Relaxed surfaces of Hf2Zr8MnSb5 (I422)

Miller indices refer to the conventional cell with roughly a = 11.2 Å, c = 5.5 Å. A slab's termination, or an adsorbate's site, needn't be the most stable one. Unless it was free, the lattice is the bulk crystal's, which may come from another functional.

A (310) slab (12 Hf, 6 Mn, 30 Sb and 48 Zr atoms), relaxed in r2SCAN:
96
Lattice="5.5794 0 0 0 35.2716 0 0 0 27.8673" pbc="T T F"
Sb 4.191 27.467 7.416
Zr 4.221 24.667 8.085
Zr 1.489 7.505 8.29
Zr 4.164 5.828 8.607
Zr 1.383 23.195 8.566
Zr 1.358 26.674 8.732
Hf 2.821 29.691 8.747
Hf 5.553 29.697 8.743
Zr 4.259 8.971 9.025
Sb 4.193 32.123 9.562
Sb 4.186 3.155 9.722
Sb 1.38 20.631 9.828
Zr 1.443 4.568 10.249
Zr 4.196 22.094 10.241
Sb 2.768 24.721 10.544
Mn 5.57 24.671 10.455
Zr 4.264 27.235 10.5
Mn 2.798 7.166 10.604
Sb 0.031 7.101 10.709
Zr 1.486 9.621 10.701
Sb 4.213 11.332 10.865
Sb 1.383 34.72 10.945
Sb 4.202 16.973 11.036
Sb 1.392 28.718 10.973
Zr 1.434 31.757 10.977
Zr 4.135 14.187 11.715
Zr 4.095 30.057 11.779
Hf 2.796 1.798 11.949
Hf 5.577 1.805 11.939
Zr 4.101 5.072 12.049
Zr 4.139 33.813 11.976
Hf 2.773 19.347 12.074
Hf 5.561 19.365 12.075
Zr 1.299 22.698 12.053
Zr 1.287 12.567 12.224
Zr 1.361 16.016 12.357
Zr 4.165 8.761 12.609
Zr 1.334 26.267 12.556
Zr 4.232 24.646 13.062
Sb 1.39 4.03 13.202
Zr 1.481 7.048 13.165
Sb 4.137 21.665 13.202
Sb 4.172 27.612 13.49
Sb 5.555 31.755 13.613
Sb 1.415 9.993 13.66
Mn 2.784 31.758 13.689
Zr 1.419 29.195 13.851
Zr 1.438 34.277 13.908
Zr 4.228 11.573 13.956
Zr 4.21 16.655 14.015
Sb 4.204 0.586 14.203
Mn 5.574 14.092 14.177
Sb 2.766 14.096 14.253
Sb 1.382 18.238 14.378
Zr 4.271 3.531 14.698
Sb 4.18 6.55 14.661
Sb 1.347 24.185 14.666
Zr 1.443 21.204 14.806
Zr 1.374 1.818 15.254
Zr 4.124 19.583 15.312
Zr 4.151 29.835 15.51
Zr 4.076 33.285 15.641
Zr 1.311 5.507 15.814
Zr 4.089 23.152 15.815
Hf 2.771 26.486 15.793
Hf 5.563 26.503 15.794
Hf 0.007 8.781 15.915
Hf 2.788 8.775 15.924
Zr 1.35 12.037 15.889
Zr 1.306 15.792 16.088
Zr 1.345 31.664 16.15
Sb 1.412 28.878 16.831
Sb 4.174 11.13 16.92
Zr 4.225 14.093 16.888
Sb 4.183 17.132 16.894
Sb 1.422 34.519 16.999
Zr 4.275 0.959 17.162
Sb 2.82 3.478 17.154
Mn 0.008 3.413 17.258
Sb 5.558 21.129 17.324
Zr 1.474 18.615 17.368
Mn 2.781 21.179 17.413
Zr 4.234 6.011 17.614
Zr 1.406 23.757 17.627
Sb 4.169 25.219 18.039
Sb 1.398 7.424 18.141
Sb 1.404 13.726 18.304
Zr 1.468 1.608 18.839
Hf 0.032 16.157 19.12
Hf 2.763 16.152 19.123
Zr 4.148 19.176 19.136
Zr 1.373 4.752 19.256
Zr 4.173 22.655 19.303
Zr 4.279 3.076 19.573
Zr 1.432 21.182 19.783
Sb 1.402 18.381 20.451
